Relaxed structures: Cs2MnF2Cl4

In Cs2MnF2Cl4, every Cl atom was replaced by Br or I. Each began in the structure of Cs2MnF2Cl4, and the atoms and the lattice relaxed within its symmetry.

Cs2MnF2Cl4 (I4/mmm), spin-polarized, relaxed in PBEsol (VASP):
{"group": "I4/mmm", "cell": {"a": 6.839, "c": 10.219}, "sites": [["Cl", "8h", 0.2343, 0.2343, 0], ["Cs", "4d", 0, 0.5, 0.25], ["F", "4e", 0, 0, 0.1773], ["Mn", "2a", 0, 0, 0]]}

Cs2MnF2Cl4 (I4/mmm), spin-polarized, relaxed in WC (GPAW):
{"group": "I4/mmm", "cell": {"a": 6.892, "c": 10.179}, "sites": [["Cl", "8h", 0.2332, 0.2332, 0], ["Cs", "4d", 0, 0.5, 0.25], ["F", "4e", 0, 0, 0.1781], ["Mn", "2a", 0, 0, 0]]}

Cs2MnF2Cl4 (I4/mmm), spin-polarized, relaxed in r2SCAN (GPAW):
{"group": "I4/mmm", "cell": {"a": 6.919, "c": 10.394}, "sites": [["Cl", "8h", 0.234, 0.234, 0], ["Cs", "4d", 0, 0.5, 0.25], ["F", "4e", 0, 0, 0.1748], ["Mn", "2a", 0, 0, 0]]}

Cs2MnF2Br4 (I4/mmm), spin-polarized, unstable to distortion according to a learned potential, relaxed in WC (GPAW):
{"group": "I4/mmm", "cell": {"a": 7.238, "c": 10.504}, "sites": [["Br", "8h", 0.2389, 0.2389, 0], ["Cs", "4d", 0, 0.5, 0.25], ["F", "4e", 0, 0, 0.1719], ["Mn", "2a", 0, 0, 0]]}

Cs2MnF2Br4 (I4/mmm), spin-polarized, unstable to distortion according to a learned potential, relaxed in r2SCAN (GPAW):
{"group": "I4/mmm", "cell": {"a": 7.35, "c": 10.66}, "sites": [["Br", "8h", 0.2376, 0.2376, 0], ["Cs", "4d", 0, 0.5, 0.25], ["F", "4e", 0, 0, 0.1696], ["Mn", "2a", 0, 0, 0]]}

Cs2MnF2Br4 (I4/mmm), held on the lattice of Cs2MnF2Cl4, spin-polarized, relaxed in PBEsol (VASP):
{"group": "I4/mmm", "cell": {"a": 6.839, "c": 10.219}, "sites": [["Br", "8h", 0.2499, 0.2499, 0], ["Cs", "4d", 0, 0.5, 0.25], ["F", "4e", 0, 0, 0.1773], ["Mn", "2a", 0, 0, 0]]}
